Relaxed structures: Pmn21 Cu2ZnSiS4(010) on P-3m1 CaMg2N2(0001)

1 cell of Cu2ZnSiS4(010) on 4 of CaMg2N2(0001), with [001] along [1-100]; the film is strained by +0.1% and −3.2% in the plane and +1.7% along its normal. The learned potential PET-MAD placed the film on the substrate, for up to three pairs of terminations. DFT then relaxed up to 6 Å on each side of the interface, with the rest of the substrate held and the rest of the film rigid, and the same atoms of each slab alone.

The interface (12 Ca, 12 Cu, 24 Mg, 24 N, 24 S, 6 Si and 6 Zn atoms), relaxed in r2SCAN+rVV10:
108
Lattice="0 6.1023 0 -7.0463 0 0 0 0 50.4" pbc="T T F"
Mg -5.285 1.019 7.25
Mg -1.761 1.019 7.25
Mg -3.523 4.07 7.25
Mg 0 4.07 7.25
N -3.522 2.035 7.842
N 0.001 2.035 7.842
N -5.284 5.086 7.842
N -1.761 5.086 7.842
Ca -7.04 0.004 9.443
Ca -3.517 0.004 9.443
Ca -5.278 3.055 9.443
Ca -1.755 3.055 9.443
N -5.284 1.017 11.069
N -1.761 1.017 11.069
N -7.045 4.068 11.069
N -3.522 4.068 11.069
Mg -3.522 2.034 11.614
Mg 0.001 2.034 11.614
Mg -5.284 5.085 11.614
Mg -1.761 5.085 11.614
Mg -5.285 1.017 13.304
Mg -1.762 1.017 13.304
Mg -3.523 4.068 13.304
Mg 0 4.068 13.304
N -3.523 2.034 13.862
N 0 2.034 13.862
N -5.285 5.085 13.862
N -1.762 5.085 13.862
Ca -3.523 0 15.478
Ca 0 0 15.478
Ca -5.285 3.051 15.478
Ca -1.762 3.051 15.478
N -5.285 1.017 17.095
N -1.762 1.017 17.095
N -3.523 4.068 17.095
N 0 4.068 17.095
Mg -3.523 2.034 17.653
Mg 0 2.034 17.653
Mg -5.285 5.085 17.653
Mg -1.762 5.085 17.653
Mg -1.762 1.023 19.347
Mg -3.523 4.056 19.346
Mg 0 4.056 19.346
Mg -5.285 1.028 19.352
N -3.52 2.039 19.905
N -0.003 2.038 19.905
N -5.285 5.075 19.898
N -1.762 5.074 19.9
Ca -7.041 0.032 21.455
Ca -3.528 0.031 21.456
Ca -5.284 3.017 21.582
Ca -1.762 3.003 21.569
N -5.285 0.999 22.887
N -1.762 0.99 22.921
N -3.523 4.019 23.347
N 0 4.018 23.347
Mg -5.285 5.196 23.737
Mg -1.761 5.167 23.695
Mg -7.042 1.872 23.755
Mg -3.527 1.873 23.755
Cu -3.489 4.081 25.383
Cu -0.036 4.077 25.383
S -6.976 0.395 25.901
S -3.592 0.396 25.901
S -5.284 3.312 26.727
Si -5.284 1.177 26.931
S -1.762 3.526 26.946
Zn -1.761 1.214 27.078
S -5.285 0.461 28.925
Zn -5.287 4.237 28.853
Si -1.761 4.219 28.991
S -1.759 0.248 29.143
Cu -7.031 1.264 30.113
Cu -3.536 1.266 30.105
S -3.454 3.504 30.097
S -0.071 3.503 30.1
S -6.967 0.419 32.221
S -3.59 0.423 32.215
Cu -3.494 4.269 32.275
Cu -0.042 4.264 32.283
Si -5.277 1.144 33.307
S -5.285 3.279 33.273
Zn -1.761 1.132 33.455
S -1.77 3.462 33.534
S -5.295 0.413 35.31
Zn -5.284 4.185 35.395
Si -1.755 4.194 35.537
S -1.764 0.227 35.576
Cu -7.019 1.216 36.574
Cu -3.569 1.216 36.561
S -3.443 3.472 36.626
S -0.068 3.473 36.63
S -7 0.409 38.695
S -3.575 0.409 38.69
Cu -3.461 4.256 38.777
Cu -0.052 4.258 38.781
Si -5.285 1.133 39.736
S -5.282 3.269 39.729
Zn -1.765 1.133 39.984
S -1.76 3.467 40.062
S -5.29 0.351 41.716
Zn -5.284 4.072 41.905
S -1.768 0.216 42.135
Si -1.763 4.162 42.106
Cu -7.023 1.485 42.491
Cu -3.56 1.482 42.497
S -3.456 3.531 43.225
S -0.07 3.534 43.226

The strained slab of Pmn21 Cu2ZnSiS4(010) alone (12 Cu, 24 S, 6 Si and 6 Zn atoms), relaxed in r2SCAN+rVV10:
48
Lattice="0 6.1023 0 -7.0463 0 0 0 0 30.72" pbc="T T F"
S -6.986 0.44 6.564
S -3.581 0.44 6.565
Cu -3.503 4.471 7.253
Cu -0.018 4.471 7.25
Si -5.284 1.064 7.679
S -5.284 3.227 7.656
Zn -1.76 1.014 7.872
S -1.76 3.374 8.048
S -5.284 0.389 9.723
Zn -5.286 4.165 9.799
S -1.759 0.184 10.037
Si -1.76 4.149 10.041
Cu -6.997 1.171 11.01
Cu -3.569 1.173 11.002
S -3.477 3.425 11.083
S -0.046 3.424 11.086
S -6.967 0.379 13.159
S -3.59 0.384 13.154
Cu -3.495 4.23 13.214
Cu -0.042 4.224 13.221
Si -5.278 1.105 14.246
S -5.286 3.24 14.212
Zn -1.762 1.093 14.394
S -1.771 3.423 14.473
S -5.296 0.373 16.249
Zn -5.285 4.146 16.334
S -1.764 0.187 16.515
Si -1.756 4.154 16.476
Cu -7.02 1.176 17.512
Cu -3.569 1.176 17.5
S -3.444 3.433 17.565
S -0.069 3.433 17.568
S -7.001 0.37 19.634
S -3.576 0.369 19.629
Cu -3.462 4.216 19.716
Cu -0.053 4.218 19.72
Si -5.286 1.094 20.675
S -5.283 3.229 20.668
Zn -1.766 1.093 20.923
S -1.761 3.427 21.001
S -5.291 0.312 22.655
Zn -5.285 4.033 22.844
Si -1.764 4.122 23.045
S -1.769 0.176 23.074
Cu -7.024 1.446 23.43
Cu -3.561 1.443 23.436
S -3.456 3.492 24.164
S -0.071 3.495 24.165
